Relaxed structures from a DFT study of these cases:
- CF3COOH adsorbed on amorphous Al2O3 with 7.2 OH per nm²
- the reaction CF3COOH → C2O2F3* + H* on amorphous Al2O3 with 7.2 OH per nm²
- the reaction OH* + CF3COOH → O2CCF3* + H2O on amorphous Al2O3 with 7.2 OH per nm²
- the reaction CF3COOH → O2CCF3* + H* on amorphous Al2O3 with 7.2 OH per nm²

They can include metastable forms and reference structures, such as a clean host or a free molecule. Learned potentials proposed many of the starting structures, and made any amorphous part.

A slab (Al36H14O61), relaxed in r2SCAN+rVV10 with the first 52 atoms held:
111
Lattice="10.3634 0 0 -0.0736 10.699 0 0 0 30" pbc="T T F"
H 0.559 4.656 6
H 9.607 0.713 6.198
H 5.632 10.403 6.731
O 0.467 5.129 6.828
O 9.748 10.666 6.761
H 9.216 6.821 7.071
O 5.081 10.394 7.52
H 5.85 3.325 7.611
H 1.074 0.032 7.696
O 8.667 6.339 7.703
O 9.895 2.857 7.856
O 7.309 9.059 7.923
O 7.394 1.112 8.008
O 5.21 2.731 8.013
O 2.407 3.369 8.13
Al 9.449 4.684 8.081
Al 1.776 5.05 8.104
O 2.843 6.349 8.106
Al 8.641 10.293 8.097
O 1.708 0.529 8.281
Al 1.059 2.227 8.485
Al 5.694 1.061 8.626
O 7.882 4.029 8.639
O 9.609 8.793 8.656
Al 8.473 2.212 8.85
Al 5.698 9.097 8.78
Al 8.071 7.672 8.858
O 3.776 9.044 9.201
Al 3.864 3.176 9.336
O 0.419 4.942 9.326
O 9.387 0.712 9.424
Al 3.141 7.388 9.432
O 4.031 1.361 9.509
O 6.329 7.542 9.528
Al 2.936 10.63 9.5
O 5.972 10.427 9.972
Al 6.879 4.149 10.114
O 0.801 2.328 10.245
O 5.134 4.168 10.174
Al 10.305 8.272 10.16
O 1.593 7.613 10.329
O 9.011 7.104 10.36
O 7.605 2.534 10.503
O 2.728 4.054 10.619
Al 0.226 0.58 10.739
O 4.096 6.629 10.674
Al 0.954 4.024 10.782
O 1.936 10.629 10.955
O 7.274 5.504 11.122
Al 5.875 6.843 11.183
O 9.971 9.604 11.252
Al 4.009 4.947 11.604
Al 5.887 10.121 11.641
Al 8.892 5.933 11.701
O 10.054 4.546 11.951
Al 8.015 1.818 12.087
Al 1.987 7.265 12.084
O 9.743 1.325 12.216
O 6.374 8.45 12.193
O 4.388 10.534 12.499
O 6.886 0.555 12.576
O 2.479 5.649 12.572
O 5.235 5.972 12.621
O 0.265 7.422 12.66
Al 2.554 10.393 12.685
O 4.517 3.566 12.766
Al 10.095 9.123 12.897
O 2.734 8.533 13.063
O 7.633 3.124 13.177
O 2.313 1.422 13.326
O 8.61 5.927 13.51
O 0.881 10.224 13.53
Al 0.405 1.205 13.712
Al 3.496 2.588 13.829
Al 6.014 3.336 13.78
Al 9.675 4.361 13.81
Al 7.065 8.506 13.875
Al 5.351 0.235 14.038
O 8.816 8.622 13.966
O 0.305 2.915 14.336
Al 2.267 5.353 14.318
Al 5.129 6.142 14.326
O 5.075 1.912 14.499
O 0.547 5.512 14.525
Al 9.958 7.036 14.46
H 1.247 3.254 14.664
O 2.625 3.735 14.793
O 6.489 7.146 14.808
O 6.628 9.997 14.783
O 6.046 4.715 14.918
O 3.493 6.569 14.882
Al 2.846 8.334 14.933
O 3.903 9.976 14.908
O 9.437 0.913 14.959
Al 7.644 5.624 15.097
O 0.982 8.041 15.171
O 8.655 4.133 15.341
Al 8.049 10.658 15.655
Al 9.194 2.524 15.871
O 8.854 6.739 15.939
H 3.923 10.034 15.88
H 0.838 8.344 16.077
O 7.616 1.57 16.347
H 8.566 7.581 16.347
O 2.994 8.622 16.693
O 8.476 9.414 16.79
H 6.921 1.824 16.953
O 10.151 2.654 17.284
H 3.026 7.873 17.287
H 0.368 1.966 17.603
H 8.836 9.639 17.648

A slab (Al36C2F3H13O62), relaxed in r2SCAN+rVV10 with the first 52 atoms held:
116
Lattice="10.3634 0 0 -0.0736 10.699 0 0 0 30" pbc="T T F"
H 0.559 4.656 6
H 9.607 0.713 6.198
H 5.632 10.403 6.731
O 0.467 5.129 6.828
O 9.748 10.666 6.761
H 9.216 6.821 7.071
O 5.081 10.394 7.52
H 5.85 3.325 7.611
H 1.074 0.032 7.696
O 8.667 6.339 7.703
O 9.895 2.857 7.856
O 7.309 9.059 7.923
O 7.394 1.112 8.008
O 5.21 2.731 8.013
O 2.407 3.369 8.13
Al 9.449 4.684 8.081
Al 1.776 5.05 8.104
O 2.843 6.349 8.106
Al 8.641 10.293 8.097
O 1.708 0.529 8.281
Al 1.059 2.227 8.485
Al 5.694 1.061 8.626
O 7.882 4.029 8.639
O 9.609 8.793 8.656
Al 8.473 2.212 8.85
Al 5.698 9.097 8.78
Al 8.071 7.672 8.858
O 3.776 9.044 9.201
Al 3.864 3.176 9.336
O 0.419 4.942 9.326
O 9.387 0.712 9.424
Al 3.141 7.388 9.432
O 4.031 1.361 9.509
O 6.329 7.542 9.528
Al 2.936 10.63 9.5
O 5.972 10.427 9.972
Al 6.879 4.149 10.114
O 0.801 2.328 10.245
O 5.134 4.168 10.174
Al 10.305 8.272 10.16
O 1.593 7.613 10.329
O 9.011 7.104 10.36
O 7.605 2.534 10.503
O 2.728 4.054 10.619
Al 0.226 0.58 10.739
O 4.096 6.629 10.674
Al 0.954 4.024 10.782
O 1.936 10.629 10.955
O 7.274 5.504 11.122
Al 5.875 6.843 11.183
O 9.971 9.604 11.252
Al 4.009 4.947 11.604
Al 5.919 10.089 11.64
Al 8.866 5.956 11.712
O 10.062 4.606 11.921
Al 8.021 1.78 12.067
Al 1.986 7.295 12.101
O 9.749 1.307 12.22
O 6.396 8.4 12.177
O 4.411 10.506 12.481
O 6.965 0.475 12.564
O 2.486 5.671 12.573
O 5.242 5.963 12.627
O 4.524 3.547 12.728
O 0.273 7.525 12.741
Al 2.566 10.396 12.695
Al 10.074 9.213 12.918
O 2.752 8.545 13.076
O 7.607 3.022 13.2
O 2.366 1.424 13.303
O 8.695 6.036 13.52
O 0.886 10.275 13.555
Al 0.453 1.275 13.698
Al 6.005 3.332 13.733
Al 3.525 2.588 13.822
Al 9.808 4.446 13.759
Al 7.038 8.45 13.867
Al 5.294 0.195 14.044
O 8.741 8.991 14.036
O 0.47 3.011 14.08
Al 2.372 5.367 14.326
Al 5.2 6.106 14.34
O 5.087 1.892 14.483
H 1.346 3.297 14.521
Al 10.08 7.032 14.487
O 0.66 5.54 14.56
O 2.755 3.766 14.823
O 6.496 9.893 14.755
O 6.088 4.665 14.898
O 3.569 6.59 14.88
O 6.554 7.098 14.86
O 3.779 10.063 14.901
O 9.485 1.068 15.024
Al 2.89 8.345 14.953
O 8.759 4.138 15.173
O 1.035 8.099 15.215
Al 7.68 5.604 15.334
Al 8.145 10.459 15.351
Al 8.679 2.511 15.758
O 8.982 6.829 15.911
H 3.785 10.144 15.872
O 7.364 1.34 16.061
H 0.892 8.357 16.135
H 6.437 1.497 16.253
H 8.72 7.666 16.359
O 3.106 8.605 16.706
O 8.6 9.426 16.688
O 7.499 5.074 17.238
H 3.26 7.87 17.296
O 8.677 3.141 17.517
H 8.403 9.684 17.588
C 8.097 4.206 17.894
C 8.116 4.388 19.431
F 7.712 5.602 19.791
F 9.345 4.187 19.915
F 7.292 3.486 19.991

A slab (Al36C2F3H13O62), relaxed in r2SCAN+rVV10 with the first 52 atoms held:
116
Lattice="10.3634 0 0 -0.0736 10.699 0 0 0 30" pbc="T T F"
H 0.559 4.656 6
H 9.607 0.713 6.198
H 5.632 10.403 6.731
O 0.467 5.129 6.828
O 9.748 10.666 6.761
H 9.216 6.821 7.071
O 5.081 10.394 7.52
H 5.85 3.325 7.611
H 1.074 0.032 7.696
O 8.667 6.339 7.703
O 9.895 2.857 7.856
O 7.309 9.059 7.923
O 7.394 1.112 8.008
O 5.21 2.731 8.013
O 2.407 3.369 8.13
Al 9.449 4.684 8.081
Al 1.776 5.05 8.104
O 2.843 6.349 8.106
Al 8.641 10.293 8.097
O 1.708 0.529 8.281
Al 1.059 2.227 8.485
Al 5.694 1.061 8.626
O 7.882 4.029 8.639
O 9.609 8.793 8.656
Al 8.473 2.212 8.85
Al 5.698 9.097 8.78
Al 8.071 7.672 8.858
O 3.776 9.044 9.201
Al 3.864 3.176 9.336
O 0.419 4.942 9.326
O 9.387 0.712 9.424
Al 3.141 7.388 9.432
O 4.031 1.361 9.509
O 6.329 7.542 9.528
Al 2.936 10.63 9.5
O 5.972 10.427 9.972
Al 6.879 4.149 10.114
O 0.801 2.328 10.245
O 5.134 4.168 10.174
Al 10.305 8.272 10.16
O 1.593 7.613 10.329
O 9.011 7.104 10.36
O 7.605 2.534 10.503
O 2.728 4.054 10.619
Al 0.226 0.58 10.739
O 4.096 6.629 10.674
Al 0.954 4.024 10.782
O 1.936 10.629 10.955
O 7.274 5.504 11.122
Al 5.875 6.843 11.183
O 9.971 9.604 11.252
Al 4.009 4.947 11.604
Al 5.875 10.117 11.641
Al 8.895 5.931 11.708
O 10.071 4.553 11.962
Al 8.001 1.807 12.09
Al 1.988 7.276 12.081
O 9.728 1.323 12.189
O 6.364 8.45 12.195
O 4.378 10.545 12.5
O 6.877 0.54 12.579
O 2.475 5.65 12.568
O 5.233 5.974 12.618
O 0.276 7.431 12.67
Al 2.546 10.395 12.687
O 4.485 3.605 12.81
Al 10.096 9.136 12.903
O 2.744 8.529 13.069
O 7.597 3.09 13.198
O 2.288 1.449 13.291
O 8.627 5.926 13.516
O 0.889 10.239 13.521
Al 0.374 1.224 13.694
Al 3.502 2.546 13.793
Al 6.002 3.342 13.816
Al 9.714 4.36 13.836
Al 7.069 8.521 13.875
Al 5.35 0.229 14.047
O 8.818 8.614 13.963
Al 2.263 5.399 14.301
Al 5.141 6.159 14.322
O 0.192 2.875 14.378
O 5.051 1.91 14.489
Al 9.953 7.05 14.467
O 0.564 5.526 14.556
O 2.586 3.716 14.807
O 6.497 7.156 14.801
O 6.615 9.995 14.799
O 9.382 0.82 14.878
H 1.643 3.343 14.885
O 6.034 4.731 14.926
O 3.497 6.558 14.881
Al 2.846 8.348 14.943
O 3.871 10.009 14.903
Al 7.646 5.634 15.104
O 0.983 8.058 15.179
O 8.638 4.153 15.351
Al 9.171 2.483 15.672
Al 8.031 10.643 15.703
O 8.856 6.75 15.943
H 3.879 10.087 15.875
H 0.815 8.401 16.066
O 7.652 1.575 16.384
H 8.577 7.594 16.358
O 3.039 8.62 16.685
O 8.495 9.387 16.809
O 10.199 2.514 17.158
H 7.552 1.776 17.332
H 3.002 7.907 17.321
H 8.609 9.557 17.744
C 9.798 2.454 18.381
O 8.667 2.28 18.799
F 1.33 3.705 19.104
F 1.433 1.542 19.265
C 0.612 2.603 19.375
F 0.194 2.676 20.634

A slab (Al36C2F3H15O63), relaxed in r2SCAN+rVV10 with the first 52 atoms held:
119
Lattice="10.3634 0 0 -0.0736 10.699 0 0 0 30" pbc="T T F"
H 0.559 4.656 6
H 9.607 0.713 6.199
H 5.632 10.403 6.731
O 0.467 5.129 6.829
O 9.748 10.666 6.761
H 9.216 6.821 7.071
O 5.081 10.394 7.52
H 5.85 3.325 7.611
H 1.074 0.032 7.696
O 8.667 6.339 7.703
O 9.895 2.857 7.856
O 7.309 9.059 7.923
O 7.394 1.112 8.008
O 5.21 2.731 8.013
O 2.407 3.369 8.13
Al 9.449 4.684 8.081
Al 1.776 5.05 8.104
O 2.843 6.349 8.106
Al 8.641 10.293 8.097
O 1.708 0.529 8.281
Al 1.059 2.227 8.485
Al 5.694 1.061 8.626
O 7.882 4.029 8.639
O 9.609 8.793 8.656
Al 8.473 2.212 8.85
Al 5.698 9.097 8.78
Al 8.071 7.672 8.858
O 3.776 9.044 9.201
Al 3.864 3.176 9.336
O 0.419 4.942 9.326
O 9.387 0.712 9.424
Al 3.141 7.388 9.432
O 4.031 1.361 9.509
O 6.329 7.542 9.528
Al 2.936 10.63 9.5
O 5.972 10.427 9.972
Al 6.879 4.149 10.114
O 0.801 2.328 10.245
O 5.134 4.168 10.174
Al 10.305 8.272 10.16
O 1.593 7.613 10.329
O 9.011 7.104 10.36
O 7.605 2.534 10.503
O 2.728 4.054 10.619
Al 0.226 0.58 10.739
O 4.096 6.629 10.674
Al 0.954 4.024 10.781
O 1.936 10.629 10.955
O 7.274 5.504 11.122
Al 5.875 6.843 11.183
O 9.971 9.604 11.252
Al 4.009 4.947 11.604
Al 5.93 10.123 11.639
Al 8.888 5.94 11.698
O 10.052 4.552 11.96
Al 8.035 1.813 12.081
Al 1.97 7.26 12.079
O 9.764 1.338 12.222
O 6.377 8.432 12.178
O 4.419 10.535 12.456
O 6.98 0.509 12.556
O 2.451 5.639 12.562
O 5.232 5.965 12.62
O 0.245 7.436 12.681
Al 2.578 10.384 12.73
O 4.488 3.577 12.782
Al 10.08 9.145 12.903
O 2.739 8.499 13.05
O 7.619 3.097 13.198
O 2.277 1.464 13.255
O 8.601 5.945 13.508
O 0.885 10.22 13.544
Al 0.43 1.206 13.714
Al 3.452 2.596 13.828
Al 5.99 3.327 13.774
Al 9.673 4.385 13.807
Al 7.033 8.506 13.857
O 8.786 8.673 13.988
Al 5.234 0.214 14.057
Al 2.248 5.361 14.306
Al 5.103 6.136 14.322
O 0.262 2.914 14.38
O 5.037 1.907 14.49
O 0.532 5.528 14.548
Al 9.946 7.058 14.474
H 1.233 3.258 14.694
O 3.595 10.131 14.733
O 2.567 3.735 14.8
O 6.468 7.143 14.794
O 6.512 9.975 14.767
O 9.417 0.887 14.948
O 6.027 4.709 14.913
O 3.469 6.559 14.872
Al 2.822 8.352 14.932
Al 7.613 5.644 15.075
O 0.961 8.059 15.203
O 8.629 4.158 15.338
H 3.236 10.634 15.503
Al 7.993 10.624 15.588
Al 9.109 2.5 15.75
O 8.826 6.748 15.941
H 0.778 8.459 16.062
O 2.338 1.096 16.266
O 7.576 1.553 16.291
H 8.536 7.598 16.336
H 6.763 1.84 16.711
O 3.11 8.618 16.651
O 8.444 9.404 16.747
F 4.776 0.533 17.249
H 3.065 7.855 17.228
O 10.029 2.741 17.264
C 2.618 1.573 17.359
H 9.957 3.666 17.524
H 0.835 2.383 17.705
F 4.71 2.648 17.694
H 8.404 9.601 17.683
C 4.07 1.473 17.895
O 1.851 2.208 18.153
F 4.112 1.201 19.196

A slab (Al36C2F3H15O63), relaxed in r2SCAN+rVV10 with the first 52 atoms held:
119
Lattice="10.3634 0 0 -0.0736 10.699 0 0 0 30" pbc="T T F"
H 0.559 4.656 6
H 9.607 0.713 6.198
H 5.632 10.403 6.731
O 0.467 5.129 6.828
O 9.748 10.666 6.761
H 9.216 6.821 7.071
O 5.081 10.394 7.52
H 5.85 3.325 7.611
H 1.074 0.032 7.696
O 8.667 6.339 7.703
O 9.895 2.857 7.856
O 7.309 9.059 7.923
O 7.394 1.112 8.008
O 5.21 2.731 8.013
O 2.407 3.369 8.13
Al 9.449 4.684 8.081
Al 1.776 5.05 8.104
O 2.843 6.349 8.106
Al 8.641 10.293 8.097
O 1.708 0.529 8.281
Al 1.059 2.227 8.485
Al 5.694 1.061 8.626
O 7.882 4.029 8.639
O 9.609 8.793 8.656
Al 8.473 2.212 8.85
Al 5.698 9.097 8.78
Al 8.071 7.672 8.858
O 3.776 9.044 9.201
Al 3.864 3.176 9.336
O 0.419 4.942 9.326
O 9.387 0.712 9.424
Al 3.141 7.388 9.432
O 4.031 1.361 9.509
O 6.329 7.542 9.528
Al 2.936 10.63 9.5
O 5.972 10.427 9.972
Al 6.879 4.149 10.114
O 0.801 2.328 10.245
O 5.134 4.168 10.174
Al 10.305 8.272 10.16
O 1.593 7.613 10.329
O 9.011 7.104 10.36
O 7.605 2.534 10.503
O 2.728 4.054 10.619
Al 0.226 0.58 10.739
O 4.096 6.629 10.674
Al 0.954 4.024 10.781
O 1.936 10.629 10.955
O 7.274 5.504 11.122
Al 5.875 6.843 11.183
O 9.971 9.604 11.252
Al 4.009 4.947 11.604
Al 5.89 10.108 11.641
Al 8.888 5.936 11.713
O 10.062 4.552 11.949
Al 8.015 1.805 12.083
Al 2 7.284 12.078
O 9.731 1.3 12.214
O 6.371 8.437 12.201
O 4.386 10.557 12.484
O 6.88 0.548 12.579
O 2.479 5.653 12.562
O 5.237 5.969 12.621
O 0.301 7.464 12.678
Al 2.556 10.396 12.683
O 4.502 3.583 12.785
Al 10.103 9.152 12.905
O 2.774 8.535 13.055
O 7.645 3.069 13.23
O 2.296 1.458 13.306
O 8.652 5.983 13.502
O 0.907 10.244 13.518
Al 0.402 1.229 13.712
Al 3.522 2.55 13.793
Al 6.025 3.364 13.785
Al 9.653 4.413 13.832
Al 7.077 8.458 13.884
Al 5.36 0.229 14.023
O 8.82 8.691 13.985
Al 2.265 5.41 14.294
Al 5.171 6.135 14.33
O 0.136 2.89 14.359
Al 9.96 7.041 14.436
O 5.078 1.914 14.498
O 0.57 5.515 14.553
O 2.583 3.716 14.796
O 6.596 9.959 14.772
H 1.638 3.36 14.852
O 6.005 4.691 14.933
O 3.515 6.55 14.872
O 6.497 7.141 14.87
Al 2.871 8.34 14.924
O 3.866 10.03 14.887
O 9.496 0.794 15.014
O 1.025 8.049 15.163
O 8.63 4.189 15.374
Al 7.57 5.637 15.503
Al 9.102 2.501 15.584
Al 8.048 10.577 15.623
O 8.959 6.823 15.944
H 3.889 10.073 15.861
H 0.891 8.261 16.096
O 7.577 1.56 16.191
H 8.705 7.671 16.362
H 6.722 1.906 16.452
O 3.085 8.6 16.677
O 8.467 9.449 16.874
O 9.88 2.767 17.262
O 7.029 5.608 17.281
H 3.211 7.853 17.261
H 7.895 9.301 17.628
H 9.38 3.533 17.73
H 9.969 2.04 17.886
C 7.664 5.337 18.339
O 8.587 4.547 18.54
F 7.471 7.479 19.328
C 7.168 6.178 19.544
F 5.838 6.091 19.681
F 7.731 5.815 20.692
